Crystal record: CaGeI4 (C2/m)

This crystal was built from CaSnCl4 (C2/m; itself a constructed crystal) by replacing Sn by Ge, then replacing Cl by I.

Method
r2SCAN+rVV10: meta-GGA DFT (our DFT code), gave the structure
HSE06: hybrid DFT (our DFT code), at the r2SCAN+rVV10 geometry
rVV10: plane-wave DFT (our DFT code), relaxed for itself

Computing times, on virtual CPUs of a shared AMD EPYC server
Method | k-points | One run
r2SCAN+rVV10 (our DFT code) | 6×4×6 | 59 s on 1 CPU
r2SCAN+rVV10 (VASP) | 6×4×6 | not given
rVV10 (our DFT code) | 6×4×6 | 42 s on 1 CPU
r2SCAN (our DFT code) | 6×4×6 | 65 s on 2 CPUs
HSE06 (our DFT code) | 4×2×4 | 59 s on 1 CPU
RS-DDH (VASP) | 4×2×4 | not given
HSE06+BSE (VASP) | 6×4×6 | not given
One run is the wall time to compute the 6-atom cell from scratch, at fixed geometry with those k-points, plus any analysis of its bands, orbitals and charges, which differs between methods. One run of RS-DDH (VASP) leaves out the run for its permittivity. The time of a method with +BSE in its name includes its semilocal bands and screening, but not the run whose gap it borrows.

Spin-orbit coupling is left out of the properties listed below, though the crystal holds I. The formation energy's elemental references include the I2 molecule.

Structure
{"space_group": "C2/m (No. 12)", "abc_angstrom": [15.757, 4.34, 7.575], "angles": [90, 118.55, 90], "sites": [["I", "4i", 0.1258, 0, 0.7832], ["I", "4i", 0.6272, 0, 0.3038], ["Ca", "2a", 0, 0, 0], ["Ge", "2d", 0, 0.5, 0.5]]}

Stability
At 0 K, r2SCAN+rVV10 finds no imaginary vibration at the zone centre, though vdW-DF2 in the program VASP finds it unstable, with imaginary vibration at the zone centre (down to 27i cm⁻¹).

Properties
Property | Method and value
Band gap (eV) | r2SCAN+rVV10 gives 2.59, HSE06 gives 3.03, rVV10 gives 2.25
Formation energy (eV/atom) | r2SCAN+rVV10 gives −1.344, rVV10 gives −1.355
Volume per atom (Å³) | r2SCAN+rVV10 gives 37.92, rVV10 gives 38.29
Bulk modulus (GPa) | rVV10 gives 18
Harmonic-mean electron mass (m_e) | r2SCAN+rVV10 gives 0.380, rVV10 gives 0.357

In r2SCAN+rVV10 the gap is indirect; the valence edge is mainly I p and Ge s; the conduction edge is mainly Ge p. VdW-DF2 in the program VASP disagrees on the volume per atom, giving 42.34 Å³. Excitons were added by the Bethe-Salpeter equation (HSE06+BSE, in VASP), on r2SCAN bands moved rigidly to the gap of HSE06. The equation's k-mesh and limited bands can put its refractive index 5% off, or 10% near the absorption edge. HSE06's gap is often 1 to 3 eV too narrow in a wide-gap crystal, and about 1 eV in a thin film, which puts the excitons too low by as much, and an index up to 15% too high. In HSE06+BSE, the mean refractive index at 589 nm is 2.76.